Relaxed point defects in Mg2TeSe (I-42d)

Each is one defect in a periodic cell, named by the atoms that it adds and removes. Nearby atoms may have rearranged, and its site needn't be the most stable one. Unless it was free, the lattice is the bulk crystal's, which may come from another functional.

Te in place of one Mg atom (Mg23Se12Te13, charge +3, atomic moments summing to 0.6 μB), loosely relaxed in r2SCAN+rVV10:
48
Lattice="3.0949 -9.2847 -6.1566 3.0949 9.2847 -6.1566 9.2847 -3.0949 6.1566" pbc="T T T"
Te 6.237 -3.135 -9.328
Se 9.262 -0.126 -9.081
Te 5.655 3.102 -8.732
Mg 4.562 -4.706 -7.82
Mg 7.676 -1.576 -7.575
Mg 4.517 0.779 -7.531
Te 3.589 3.271 -6.588
Se 6.237 -6.036 -6.293
Te 3.065 -3.187 -6.094
Te 9.328 -3.195 -6.13
Se 12.332 0.01 -6.092
Te 9.218 3.122 -6.097
Se 6.249 -0.17 -6.018
Te 4.857 -7.675 -4.641
Mg 13.735 -4.704 -4.592
Mg 10.986 -1.594 -4.589
Mg 7.589 1.506 -4.56
Mg 5.018 4.735 -4.632
Mg 7.623 -4.627 -4.51
Mg 4.792 -1.668 -4.541
Te 3.146 0.123 -3.184
Te 9.232 -6.352 -3.107
Se 12.27 -3.277 -3.092
Te 9.325 -0.029 -3.054
Se 6.262 3.14 -3.097
Se 6.135 -3.197 -3.024
Mg 10.761 -10.347 -1.664
Mg 10.864 1.794 -1.692
Mg 7.696 -1.721 -1.587
Mg 1.647 -1.595 -1.617
Mg 4.731 1.747 -1.619
Mg 7.819 4.474 -1.556
Mg 10.735 -4.661 -1.544
Mg 7.686 -7.861 -1.407
Mg 4.598 -4.432 -1.411
Te 12.304 -12.225 -0.075
Se 9.278 -3.11 -0.109
Te 6.194 0.033 -0.064
Se 9.391 3.093 -0.067
Se 3.127 -2.897 0.006
Mg 7.921 1.59 1.403
Mg 7.866 -4.544 1.489
Mg 10.54 -1.679 1.516
Mg 10.508 -7.667 1.587
Mg 4.583 -1.481 1.55
Se 9.344 0.063 2.918
Se 9.286 -5.987 3.07
Te 6.261 -3.007 3.146

Mg in place of one Se atom (Mg25Se11Te12, charge +2), relaxed in r2SCAN+rVV10:
48
Lattice="3.0949 -9.2847 -6.1566 3.0949 9.2847 -6.1566 9.2847 -3.0949 6.1566" pbc="T T T"
Te 6.112 -3.124 -9.284
Te 6.171 3.027 -9.291
Se 9.182 -0.048 -9.249
Mg 4.581 -4.887 -7.756
Mg 4.735 1.212 -7.76
Mg 7.473 -1.249 -7.7
Se 6.185 -6.239 -6.254
Te 9.156 2.972 -6.167
Se 6.086 6.135 -6.219
Te 9.049 -2.921 -6.08
Te 3.234 2.897 -6.11
Mg 7.14 1.035 -5.175
Mg 13.712 -4.704 -4.759
Mg 4.801 -7.786 -4.722
Mg 4.798 -1.609 -4.687
Mg 11.011 -1.537 -4.651
Mg 7.466 -4.708 -4.631
Mg 4.825 4.618 -4.594
Mg 8.978 2.943 -3.28
Se 12.381 -3.143 -3.165
Te 9.185 0.062 -3.181
Se 12.175 3.005 -3.174
Te 9.245 -6.224 -3.149
Se 6.136 -3.126 -3.1
Te 3.091 -0.092 -3.134
Se 6.284 2.971 -3.147
Te 9.167 5.976 -3.139
Mg 10.788 -10.757 -1.633
Mg 7.716 -7.982 -1.625
Mg 4.552 -4.487 -1.583
Mg 10.834 -4.526 -1.64
Mg 1.453 -1.793 -1.636
Mg 7.656 -1.714 -1.587
Mg 4.64 1.608 -1.566
Mg 10.974 1.473 -1.423
Mg 7.397 4.61 -1.359
Se 9.198 3.027 -0.227
Se 9.262 -9.349 -0.097
Te 12.355 -6.223 -0.05
Se 9.312 -3.066 -0.142
Te 6.117 -0.101 0.025
Mg 7.961 -4.601 1.31
Mg 10.621 -7.808 1.47
Mg 4.329 -1.623 1.513
Mg 10.645 -1.62 1.537
Mg 7.854 1.492 1.463
Se 9.225 -0.063 2.993
Te 9.249 -3.148 6.059

Mg in place of one Se atom (Mg25Se11Te12, charge +4), loosely relaxed in r2SCAN+rVV10:
48
Lattice="3.0949 -9.2847 -6.1566 3.0949 9.2847 -6.1566 9.2847 -3.0949 6.1566" pbc="T T T"
Te 6.076 -3.151 -9.127
Se 9.328 -0.045 -9.119
Mg 8.7 -2.57 -8.741
Mg 4.379 1.64 -7.978
Mg 4.539 -4.981 -7.679
Mg 9.302 0.045 -6.291
Se 12.13 -0.028 -6.231
Se 6.072 -6.272 -6.099
Te 15.359 -3.082 -6.128
Te 9.028 -2.806 -5.996
Se 6.042 6.228 -6.004
Mg 4.509 4.583 -4.696
Mg 4.722 -7.824 -4.565
Mg 13.795 -4.719 -4.611
Mg 7.28 -4.624 -4.621
Mg 11.081 -1.627 -4.453
Mg 4.271 -1.965 -4.274
Mg 8.144 2.685 -3.824
Te 9.374 -5.937 -3.363
Te 9.142 0.116 -3.261
Te 3.052 -6.125 -3.118
Se 12.321 3.106 -3.111
Te 9.029 6 -3.082
Se 12.385 -3.202 -3.045
Se 6.038 -3.149 -2.96
Te 2.996 0.049 -3.044
Se 5.999 3.499 -2.812
Mg 8.068 -7.738 -1.928
Mg 10.666 -10.798 -1.571
Mg 7.63 -1.658 -1.618
Mg 10.861 1.684 -1.573
Mg 10.731 -4.416 -1.488
Mg 1.436 -1.685 -1.491
Mg 4.56 1.762 -1.511
Mg 4.459 -4.462 -1.403
Mg 7.618 4.585 -1.057
Te 6.174 -6.321 -0.167
Te 12.224 -6.276 -0.117
Se 9.114 -3.067 -0.059
Te 6.222 0.107 -0.074
Te 12.196 -0.147 0.007
Se 9.329 3.054 -0.032
Mg 4.582 -1.452 1.384
Mg 10.523 -7.748 1.475
Mg 7.88 -4.664 1.474
Mg 7.967 1.537 1.517
Mg 10.444 -1.636 1.592
Se 9.102 -0.081 3.117

Mg in place of one Se atom (Mg25Se11Te12, charge -2), relaxed in r2SCAN+rVV10:
48
Lattice="3.0949 -9.2847 -6.1566 3.0949 9.2847 -6.1566 9.2847 -3.0949 6.1566" pbc="T T T"
Te 6.168 -3.095 -9.265
Se 9.229 0.068 -9.205
Mg 4.991 1.02 -8.537
Mg 4.636 -4.782 -7.72
Mg 7.148 -0.771 -7.555
Te 8.939 -2.859 -6.304
Se 6.205 -6.185 -6.203
Te 3.404 2.849 -6.201
Te 15.413 -3.042 -6.067
Se 6.2 6.146 -6.016
Mg 5.397 0.648 -5.809
Mg 10.76 -1.487 -4.795
Mg 7.541 -4.587 -4.655
Mg 4.826 -7.653 -4.595
Mg 13.7 -4.738 -4.646
Mg 4.877 -1.76 -4.617
Mg 7.731 1.49 -4.622
Mg 4.838 4.546 -4.49
Se 12.154 -3.111 -3.424
Te 3.123 -5.924 -3.252
Te 9.32 -6.133 -3.158
Te 9.273 6.2 -2.959
Se 6.195 -3.237 -2.915
Te 3.075 -0.124 -2.932
Te 9.363 -0.029 -2.911
Se 6.277 3.09 -2.932
Se 12.388 3.112 -2.926
Mg 7.717 -7.812 -1.61
Mg 10.897 -4.388 -1.585
Mg 10.843 -10.604 -1.512
Mg 7.738 -1.767 -1.482
Mg 4.681 1.662 -1.525
Mg 4.64 -4.583 -1.36
Mg 10.968 1.597 -1.4
Mg 7.612 4.591 -1.368
Mg 1.542 -1.723 -1.342
Se 9.195 -9.254 -0.057
Te 12.251 -6.239 -0.072
Se 9.379 -3.068 0.05
Se 9.268 3.023 -0.043
Te 6.402 -6.111 0.132
Te 6.176 -0.07 0.08
Mg 10.501 -7.644 1.472
Mg 7.925 1.508 1.543
Mg 10.844 -1.592 1.568
Mg 8.017 -4.543 1.678
Mg 4.426 -1.538 1.679
Se 9.341 -0.049 3.04

Mg in place of one Se atom (Mg25Se11Te12, charge -4), relaxed in r2SCAN+rVV10:
48
Lattice="3.0949 -9.2847 -6.1566 3.0949 9.2847 -6.1566 9.2847 -3.0949 6.1566" pbc="T T T"
Te 6.153 -3.112 -9.262
Se 9.218 -0.026 -9.235
Mg 4.864 1.305 -8.06
Mg 4.7 -4.885 -7.744
Mg 6.672 -0.869 -7.226
Te 8.991 -2.917 -6.259
Se 12.28 -0.033 -6.277
Se 6.254 -6.236 -6.134
Te 15.408 -3.098 -6.148
Te 9.308 2.997 -6.072
Se 6.215 6.148 -6.092
Mg 4.76 0.54 -5.404
Mg 5.309 -2.107 -4.864
Mg 10.769 -1.496 -4.766
Mg 7.278 1.426 -4.736
Mg 4.813 -7.758 -4.596
Mg 7.752 -4.751 -4.571
Mg 13.701 -4.653 -4.569
Mg 4.795 4.579 -4.563
Se 12.26 -2.958 -3.369
Te 3.122 -5.981 -3.269
Te 9.217 0.076 -3.075
Te 9.291 6.178 -3.08
Te 9.453 -6.178 -2.989
Se 6.352 -3.368 -2.856
Te 3.108 -0.109 -2.887
Se 6.218 3.196 -2.911
Mg 7.709 -7.86 -1.706
Mg 10.862 -10.641 -1.593
Mg 10.697 1.869 -1.573
Mg 7.888 -1.796 -1.523
Mg 4.713 1.663 -1.512
Mg 4.642 -4.603 -1.422
Mg 1.5 -1.783 -1.441
Mg 7.617 4.675 -1.383
Mg 11.973 -3.785 -0.906
Te 12.4 0.235 -0.206
Te 12.314 -6.42 -0.073
Se 9.474 -3.136 -0.016
Te 6.276 -0.085 0.023
Se 9.164 3.154 0.026
Mg 10.487 -7.728 1.424
Mg 7.946 -4.583 1.434
Mg 10.971 -1.608 1.418
Mg 4.449 -1.502 1.586
Mg 7.922 1.514 1.608
Se 9.241 -6.131 3.044
Se 9.407 -0.122 2.982

Mg in place of one Se atom (Mg25Se11Te12, charge +1, atomic moments summing to 0.3 μB), relaxed in r2SCAN+rVV10:
48
Lattice="3.0949 -9.2847 -6.1566 3.0949 9.2847 -6.1566 9.2847 -3.0949 6.1566" pbc="T T T"
Te 6.116 -3.209 -9.381
Se 9.199 -0.049 -9.298
Mg 4.903 0.986 -7.86
Mg 4.58 -4.853 -7.751
Mg 7.292 -1.128 -7.831
Se 6.182 -6.212 -6.243
Te 3.167 -3.026 -6.175
Te 3.334 2.764 -6.179
Se 6.084 6.116 -6.224
Te 8.963 -2.817 -6.146
Te 9.079 2.902 -6.114
Mg 6.992 0.915 -4.969
Mg 13.703 -4.715 -4.758
Mg 4.792 -7.756 -4.711
Mg 10.976 -1.497 -4.694
Mg 4.978 -1.416 -4.655
Mg 7.47 -4.65 -4.64
Mg 4.84 4.533 -4.637
Se 12.317 -3.149 -3.251
Te 3.047 -6.223 -3.182
Mg 8.969 2.902 -3.2
Se 12.175 3.008 -3.167
Te 9.231 -6.209 -3.147
Se 6.125 -3.152 -3.055
Te 3.052 -0.1 -3.086
Te 9.262 0.052 -3.077
Se 6.283 3.009 -3.054
Te 9.166 5.984 -3.13
Mg 10.793 -10.744 -1.64
Mg 7.67 -7.971 -1.627
Mg 4.541 -4.534 -1.584
Mg 10.854 -4.519 -1.641
Mg 1.439 -1.789 -1.62
Mg 7.671 -1.739 -1.59
Mg 4.611 1.608 -1.554
Mg 11.056 1.433 -1.381
Mg 7.385 4.671 -1.316
Se 9.206 3.02 -0.236
Se 9.275 -9.301 -0.117
Se 9.301 -3.099 -0.114
Te 12.331 6.149 -0.085
Te 6.127 -0.107 0.012
Mg 7.909 -4.643 1.299
Mg 10.664 -7.735 1.432
Mg 4.336 -1.633 1.492
Mg 10.682 -1.623 1.525
Mg 7.845 1.497 1.465
Se 9.239 -0.055 2.984

Mg in place of one Se atom (Mg25Se11Te12, charge -1, atomic moments summing to 0.2 μB), relaxed in r2SCAN+rVV10:
48
Lattice="3.0949 -9.2847 -6.1566 3.0949 9.2847 -6.1566 9.2847 -3.0949 6.1566" pbc="T T T"
Te 6.145 -3.236 -9.441
Mg 4.965 0.973 -8.768
Mg 7.207 -1.028 -7.956
Mg 4.627 -4.724 -7.673
Te 8.939 -2.797 -6.31
Te 3.382 2.717 -6.285
Se 6.207 -6.093 -6.149
Te 3.203 -2.893 -6.134
Mg 5.621 0.679 -6.074
Se 6.18 6.124 -6.058
Te 15.393 -3.038 -6.021
Te 9.295 3.012 -5.965
Mg 10.818 -1.436 -4.82
Mg 13.645 -4.798 -4.713
Mg 4.856 -7.623 -4.621
Mg 7.572 -4.525 -4.61
Mg 4.864 4.417 -4.631
Mg 5.013 -1.454 -4.312
Mg 7.562 1.46 -4.254
Se 12.098 -3.187 -3.461
Te 3.129 -5.944 -3.26
Se 6.162 -9.223 -3.111
Te 9.287 -6.135 -3.088
Se 12.394 3.091 -2.957
Te 9.269 6.205 -2.97
Se 6.227 -3.203 -2.853
Te 9.384 -0.1 -2.879
Te 3.026 -0.032 -2.851
Se 6.198 3.16 -2.84
Mg 7.681 -7.834 -1.557
Mg 10.847 -10.605 -1.523
Mg 10.862 -4.402 -1.538
Mg 4.643 -4.592 -1.371
Mg 7.773 -1.788 -1.386
Mg 10.996 1.567 -1.423
Mg 4.635 1.716 -1.434
Mg 7.618 4.648 -1.351
Mg 1.496 -1.73 -1.347
Se 9.228 2.978 -0.101
Se 9.281 -9.183 -0.04
Se 9.333 -3.145 0.134
Te 6.175 -0.049 0.082
Mg 10.655 -7.522 1.417
Mg 4.435 -1.574 1.623
Mg 10.792 -1.58 1.588
Mg 7.897 1.529 1.572
Mg 7.896 -4.664 1.658
Se 9.338 0.001 3.081

Mg in place of one Se atom (Mg25Se11Te12, charge -3, atomic moments summing to 0.3 μB), relaxed in r2SCAN+rVV10:
48
Lattice="3.0949 -9.2847 -6.1566 3.0949 9.2847 -6.1566 9.2847 -3.0949 6.1566" pbc="T T T"
Te 6.113 -3.039 -9.18
Se 9.221 -0.017 -9.19
Mg 5.083 0.825 -8.734
Mg 4.673 -4.846 -7.676
Mg 7.022 -0.84 -7.295
Te 8.975 -2.956 -6.301
Se 6.246 -6.24 -6.142
Te 3.108 -3.201 -6.144
Te 15.402 -3.098 -6.085
Te 3.122 3.285 -6.11
Mg 4.914 0.908 -5.967
Te 9.286 3.017 -6.044
Se 6.2 6.163 -6.049
Mg 10.79 -1.526 -4.84
Mg 13.659 -4.834 -4.714
Mg 5.049 -1.609 -4.675
Mg 7.381 1.298 -4.656
Mg 4.841 -7.721 -4.57
Mg 7.638 -4.68 -4.559
Mg 4.793 4.683 -4.441
Se 12.158 -3.178 -3.525
Te 3.094 -5.996 -3.23
Te 9.388 -6.116 -3.001
Te 9.289 -0.046 -3.04
Se 6.203 3.102 -2.964
Se 12.354 3.125 -3.039
Te 9.288 6.158 -3.03
Se 6.232 -3.213 -2.926
Te 3.116 -0.121 -2.911
Mg 7.708 -7.817 -1.675
Mg 10.784 1.72 -1.553
Mg 10.822 -10.651 -1.525
Mg 7.871 -1.86 -1.476
Mg 4.706 1.637 -1.483
Mg 4.637 -4.562 -1.417
Mg 1.522 -1.753 -1.406
Mg 7.602 4.585 -1.427
Mg 11.969 -3.727 -0.955
Se 9.201 -9.257 -0.085
Se 9.137 3.002 -0.069
Se 9.496 -3.146 0.046
Te 6.261 -0.115 0.049
Mg 10.545 -7.67 1.442
Mg 7.954 -4.615 1.499
Mg 10.849 -1.568 1.571
Mg 4.456 -1.517 1.633
Mg 7.852 1.521 1.643
Se 9.33 -0.068 3.089

Mg in place of one Te atom (Mg25Se12Te11, charge +4), loosely relaxed in r2SCAN+rVV10:
48
Lattice="3.0949 -9.2847 -6.1566 3.0949 9.2847 -6.1566 9.2847 -3.0949 6.1566" pbc="T T T"
Te 6.101 2.889 -9.388
Te 6.22 -2.844 -9.339
Se 9.172 -0.066 -9.306
Mg 5.997 -0.03 -9.114
Mg 4.714 -4.749 -7.726
Mg 7.983 -1.52 -7.454
Mg 4.422 1.65 -7.341
Se 6.357 -6.073 -6.295
Se 6.211 0.044 -6.343
Te 9.53 -3.179 -6.101
Mg 4.829 -1.525 -4.716
Mg 7.64 1.6 -4.725
Mg 4.847 4.711 -4.667
Mg 7.726 -4.6 -4.642
Mg 11.093 -1.495 -4.606
Mg 5.339 -7.281 -4.396
Mg 12.809 -5.386 -3.955
Te 9.483 -6.214 -3.17
Se 6.147 -3.156 -3.232
Te 9.259 -0.022 -3.175
Te 3.078 0.06 -3.204
Se 6.204 3.116 -3.214
Se 12.54 -3.013 -2.993
Mg 10.58 -10.388 -1.974
Mg 1.837 -2.01 -1.99
Mg 7.657 -1.739 -1.687
Mg 4.705 1.716 -1.679
Mg 10.796 1.734 -1.689
Mg 7.8 -7.916 -1.634
Mg 4.679 -4.536 -1.643
Mg 7.766 4.407 -1.644
Mg 10.779 -4.381 -1.465
Te 6.24 -6.216 -0.17
Se 9.3 -9.334 -0.107
Te 12.407 -6.155 -0.101
Se 3.092 -3.158 -0.147
Se 9.212 -3.01 -0.083
Te 6.064 -0.098 -0.128
Se 9.269 3.044 -0.101
Te 12.199 0.235 0.135
Mg 7.852 1.384 1.245
Mg 10.654 -7.739 1.327
Mg 7.925 -4.652 1.383
Mg 4.44 -1.644 1.442
Mg 10.564 -1.534 1.487
Se 9.282 -6.246 2.908
Te 6.217 -3.159 2.982
Se 9.327 0.124 3.007

Mg in place of one Te atom (Mg25Se12Te11, charge -2), relaxed in r2SCAN+rVV10:
48
Lattice="3.0949 -9.2847 -6.1566 3.0949 9.2847 -6.1566 9.2847 -3.0949 6.1566" pbc="T T T"
Te 6.157 -3.077 -9.245
Mg 7.786 -1.373 -7.765
Mg 4.696 -4.887 -7.735
Mg 4.686 1.356 -7.71
Se 6.276 -6.219 -6.232
Te 9.318 -3.087 -6.162
Se 6.248 -0.029 -6.167
Te 3.125 3.085 -6.184
Te 9.288 3.125 -6.118
Se 6.347 6.038 -6.088
Se 12.201 0.258 -6.001
Mg 4.41 -8.031 -5.513
Mg 7.602 -4.7 -4.67
Mg 4.852 -1.615 -4.692
Mg 13.591 -4.667 -4.642
Mg 11.122 -1.613 -4.615
Mg 7.606 1.523 -4.605
Mg 4.794 4.645 -4.605
Se 6.076 -9.263 -3.224
Te 3.113 -6.348 -3.229
Te 3.174 -0.034 -3.197
Te 9.252 -6.254 -3.068
Se 6.203 -3.167 -3.122
Te 9.33 -0.036 -3.064
Se 6.249 3.12 -3.098
Se 12.302 -3.163 -2.92
Mg 7.57 -7.938 -1.603
Mg 4.613 -4.616 -1.637
Mg 7.735 -1.76 -1.568
Mg 4.673 1.702 -1.626
Mg 7.82 4.53 -1.563
Mg 10.847 1.77 -1.506
Mg 10.776 -4.574 -1.449
Mg 1.846 -1.351 -0.993
Mg 11.298 -9.919 -0.894
Mg 11.562 5.882 -0.664
Te 6.101 -0.113 -0.063
Te 12.362 -6.311 0.023
Se 9.25 -3.125 0.018
Se 9.116 2.952 -0.029
Mg 10.677 -1.558 1.513
Mg 7.777 1.442 1.469
Mg 7.897 -4.627 1.636
Mg 4.496 -1.609 1.645
Mg 10.582 -7.641 1.771
Se 9.324 0.079 2.934
Se 9.342 -5.976 3.309
Te 6.399 -2.955 3.268

Mg in place of one Te atom (Mg25Se12Te11, charge -4), relaxed in r2SCAN+rVV10:
48
Lattice="3.0949 -9.2847 -6.1566 3.0949 9.2847 -6.1566 9.2847 -3.0949 6.1566" pbc="T T T"
Te 6.322 2.841 -9.332
Se 9.142 0.158 -9.186
Te 6.236 -3.1 -9.144
Mg 4.681 -4.925 -7.691
Mg 7.858 -1.371 -7.673
Mg 4.719 1.424 -7.609
Se 6.202 -6.288 -6.174
Se 6.217 6.026 -6.245
Te 3.129 -3.19 -6.119
Te 9.34 -3.117 -6.073
Se 6.279 -0.025 -6.086
Se 12.268 0.136 -6.126
Te 3.093 3.06 -6.061
Mg 4.014 -8.386 -5.583
Mg 7.555 -4.74 -4.674
Mg 11.236 -1.656 -4.617
Mg 4.87 -1.616 -4.629
Mg 7.68 1.531 -4.571
Mg 4.831 4.669 -4.599
Mg 14.139 -4.167 -4.526
Te 9.287 -6.197 -3.052
Se 6.215 -3.183 -3.066
Te 3.19 -0.056 -3.145
Se 6.244 3.095 -3.087
Te 9.368 -0.095 -3.047
Se 12.551 2.958 -3.037
Se 12.364 -3.126 -2.811
Mg 4.633 -4.667 -1.578
Mg 4.641 1.726 -1.58
Mg 7.786 4.591 -1.622
Mg 7.613 -7.862 -1.503
Mg 7.719 -1.747 -1.502
Mg 10.91 1.721 -1.518
Mg 10.788 -4.536 -1.386
Mg 11.218 -10.213 -1.231
Mg 1.539 -1.483 -1.227
Mg 11.275 5.619 -1.074
Se 9.344 3.214 -0.111
Te 6.135 -0.013 -0.03
Se 9.22 -3.123 0.091
Te 6.289 -6.07 0.192
Mg 7.88 1.688 1.33
Mg 4.079 -1.376 1.435
Mg 10.746 -7.917 1.63
Mg 10.616 -1.607 1.66
Mg 7.996 -4.504 1.957
Se 9.302 0.229 2.85
Te 6.01 -2.796 3.027

Mg in place of one Te atom (Mg25Se12Te11, charge -1, atomic moments summing to 0.2 μB), relaxed in r2SCAN+rVV10:
48
Lattice="3.0949 -9.2847 -6.1566 3.0949 9.2847 -6.1566 9.2847 -3.0949 6.1566" pbc="T T T"
Te 6.253 -3.079 -9.261
Te 6.174 3.012 -9.295
Mg 4.778 -4.838 -7.76
Mg 7.776 -1.318 -7.758
Mg 4.664 1.334 -7.702
Se 6.265 -6.235 -6.217
Te 9.307 -3.076 -6.208
Se 6.192 -0.054 -6.137
Se 12.176 0.211 -6.105
Te 3.129 3.047 -6.147
Te 9.265 3.121 -6.103
Se 6.33 6.108 -6.033
Mg 4.324 -7.795 -5.311
Mg 13.711 -4.761 -4.651
Mg 7.587 -4.664 -4.679
Mg 4.78 -1.61 -4.618
Mg 11.101 -1.623 -4.644
Mg 7.602 1.479 -4.6
Mg 4.85 4.582 -4.597
Se 6.022 -9.198 -3.28
Te 9.264 -6.21 -3.097
Se 6.192 -3.157 -3.104
Te 9.334 -0.088 -3.077
Se 6.25 3.054 -3.069
Se 12.377 -3.188 -3.021
Te 3.065 -0.102 -3.034
Se 12.406 3.162 -2.935
Mg 7.551 -7.869 -1.659
Mg 4.617 -4.547 -1.577
Mg 7.758 -1.793 -1.55
Mg 4.676 1.646 -1.579
Mg 7.81 4.519 -1.586
Mg 10.827 -4.556 -1.498
Mg 10.841 1.681 -1.517
Mg 1.547 -1.684 -1.137
Mg 11.345 -9.726 -0.982
Mg 11.569 6.069 -0.65
Se 9.19 2.997 -0.059
Te 12.372 -6.333 -0.004
Se 9.29 -3.156 0.023
Te 6.162 -0.118 -0.022
Mg 7.818 1.511 1.458
Mg 7.904 -4.637 1.631
Mg 10.686 -1.602 1.556
Mg 10.561 -7.709 1.675
Mg 4.524 -1.555 1.697
Se 9.387 0.144 2.911
Te 6.447 -2.952 3.318

Mg in place of one Te atom (Mg25Se12Te11, charge -3, atomic moments summing to 0.3 μB), loosely relaxed in r2SCAN+rVV10:
48
Lattice="3.0949 -9.2847 -6.1566 3.0949 9.2847 -6.1566 9.2847 -3.0949 6.1566" pbc="T T T"
Te 6.193 2.945 -9.355
Te 6.196 -3.133 -9.162
Mg 4.679 -4.956 -7.678
Mg 7.821 -1.388 -7.725
Mg 4.699 1.393 -7.644
Se 6.23 -6.29 -6.161
Se 6.262 6.055 -6.155
Te 3.09 -3.21 -6.118
Te 9.356 -3.094 -6.129
Se 6.267 -0.034 -6.132
Te 3.109 3.078 -6.111
Mg 4.193 -8.233 -5.428
Mg 7.587 -4.711 -4.697
Mg 11.282 -1.671 -4.668
Mg 4.845 -1.606 -4.666
Mg 13.934 -4.391 -4.572
Mg 7.654 1.499 -4.584
Mg 4.827 4.639 -4.576
Se 6.04 -9.227 -3.181
Te 3.169 -0.051 -3.154
Te 9.27 -6.231 -3.085
Se 6.213 -3.163 -3.114
Te 9.4 -0.082 -3.087
Se 6.259 3.075 -3.075
Se 12.353 -3.157 -2.848
Mg 7.579 -7.918 -1.622
Mg 4.584 -4.592 -1.643
Mg 7.756 -1.749 -1.574
Mg 4.647 1.699 -1.58
Mg 7.815 4.523 -1.57
Mg 10.857 1.741 -1.499
Mg 10.786 -4.578 -1.437
Mg 1.667 -1.365 -1.043
Mg 11.303 -9.99 -0.948
Mg 11.419 5.826 -0.923
Te 6.159 -0.068 -0.053
Te 6.178 -6.152 0.024
Se 9.243 -3.133 0.03
Se 9.282 3.118 -0.012
Se 9.125 -9.023 0.09
Mg 7.866 1.569 1.402
Mg 4.359 -1.527 1.545
Mg 7.862 -4.621 1.642
Mg 10.645 -1.587 1.582
Mg 10.587 -7.687 1.739
Se 9.303 0.13 2.907
Te 6.226 -2.946 3.128
Se 9.31 -6.049 3.239

One interstitial Mg atom (Mg65Se32Te32, charge +2), relaxed in r2SCAN+rVV10:
129
Lattice="0 -12.3795 -12.3132 -12.3795 0 -12.3132 12.3795 0 -12.3132" pbc="T T T"
Mg -1.526 -10.959 -32.298
Se 0.007 -12.374 -30.773
Te -3.096 -9.279 -30.771
Mg -1.353 -7.745 -29.276
Mg -4.814 -10.831 -29.244
Mg 1.415 -10.83 -29.244
Se 0.007 -9.289 -27.713
Mg -1.54 -4.474 -26.378
Mg 1.679 -8.017 -26.275
Mg -7.738 -10.666 -26.17
Mg -1.53 -10.704 -26.193
Mg 4.694 -10.681 -26.171
Mg -4.647 -7.939 -26.187
Se -3.105 -9.332 -24.666
Te 0.032 -6.192 -24.677
Te -12.334 -12.368 -24.647
Se -9.277 -9.294 -24.626
Se 3.133 -9.298 -24.625
Se -3.024 -3.147 -24.552
Mg -4.471 -10.874 -23.096
Mg -10.64 -10.817 -23.075
Mg 1.735 -10.848 -23.104
Mg 7.911 -10.785 -23.081
Mg -1.692 -7.926 -23.124
Mg -7.931 -7.746 -23.084
Mg 4.515 -7.744 -23.093
Mg -4.733 -4.637 -23.092
Mg -1.538 -4.637 -23.089
Mg 1.873 -4.644 -23.087
Mg -1.689 -1.35 -23.057
Se 3.099 -12.367 -21.55
Te -12.364 -9.282 -21.551
Te -6.15 -9.259 -21.578
Se -9.275 -6.187 -21.55
Se -3.026 -6.128 -21.629
Se -9.245 -12.365 -21.548
Se 9.277 -12.329 -21.511
Te 0.042 -9.292 -21.535
Te 6.196 -9.279 -21.529
Se 3.122 -6.208 -21.538
Te 0.033 -3.087 -21.501
Mg -7.682 -10.979 -20.007
Mg -1.539 -11.016 -20.021
Mg 4.641 -10.999 -20.008
Mg -10.816 -7.57 -20.016
Mg -4.657 -7.594 -19.972
Mg 1.582 -7.577 -19.988
Mg 7.756 -7.557 -20.011
Mg -7.762 -4.817 -19.991
Mg 4.679 -4.813 -20.01
Mg -4.647 -1.341 -19.992
Mg 1.681 -1.265 -19.896
Mg -1.539 -4.805 -19.801
Se -6.158 -12.376 -18.469
Se 0.012 -12.367 -18.484
Se 6.186 -12.368 -18.466
Te -9.256 -9.281 -18.475
Te -3.058 -9.27 -18.48
Te 3.105 -9.291 -18.458
Se -12.365 -6.194 -18.483
Se -6.168 -6.173 -18.479
Se 6.199 -6.195 -18.47
Te 3.118 -3.112 -18.458
Se 0.042 -6.212 -18.432
Te -3.113 -3.056 -18.441
Mg -10.98 -4.649 -16.974
Mg 7.571 -4.64 -16.957
Mg -4.784 -10.83 -16.933
Mg 1.38 -10.832 -16.933
Mg -7.536 -7.742 -16.934
Mg -1.362 -7.745 -16.892
Mg 4.823 -7.74 -16.936
Mg -4.812 -4.64 -16.906
Mg 1.399 -4.637 -16.892
Mg -7.556 -1.544 -16.929
Mg -1.355 -1.539 -16.9
Mg 4.846 -1.539 -16.929
Te 3.105 -12.374 -15.406
Se -6.16 -9.285 -15.394
Se 0.016 -9.293 -15.382
Se 6.185 -9.293 -15.397
Te -9.264 -6.173 -15.402
Te -3.078 -6.178 -15.392
Te 3.105 -6.205 -15.395
Te 9.27 -6.225 -15.424
Se -6.184 -3.089 -15.39
Se 0.013 -3.092 -15.383
Se 6.215 -3.106 -15.384
Te -3.1 -0.006 -15.403
Te 3.124 -0.002 -15.388
Mg -4.622 -7.899 -13.855
Mg -7.702 -4.473 -13.851
Mg 4.617 -4.462 -13.875
Mg -10.797 -1.71 -13.878
Mg 1.562 -1.716 -13.851
Mg 7.723 -1.68 -13.892
Mg -1.536 -10.643 -13.846
Mg 1.556 -7.91 -13.843
Mg -1.533 -4.47 -13.839
Mg -4.626 -1.728 -13.849
Te 6.149 -6.228 -12.364
Se -3.08 -9.277 -12.313
Te -6.17 -6.188 -12.314
Te 0.016 -6.191 -12.314
Se -9.26 -3.078 -12.323
Se -3.082 -3.094 -12.311
Se 3.105 -3.095 -12.315
Te -6.186 -0.005 -12.331
Te 0.013 -0.002 -12.317
Te 6.229 -0.018 -12.284
Mg -1.701 -7.728 -10.776
Mg -4.448 -4.643 -10.774
Mg 1.722 -4.642 -10.777
Mg -1.704 -1.555 -10.776
Mg -7.867 -1.542 -10.77
Mg 4.445 -1.532 -10.782
Se -3.081 -6.193 -9.238
Te -6.172 -3.099 -9.236
Te 0.016 -3.092 -9.238
Te 6.147 -3.05 -9.189
Se -3.082 -0.005 -9.238
Mg -1.532 -4.814 -7.713
Mg -4.622 -1.386 -7.697
Mg 1.552 -1.373 -7.707
Te -3.076 -3.104 -6.16
Te 3.103 -3.077 -6.157
Mg -1.362 -1.536 -4.66
Se 0.042 -3.072 -3.122
Te -3.057 -0.009 -3.072
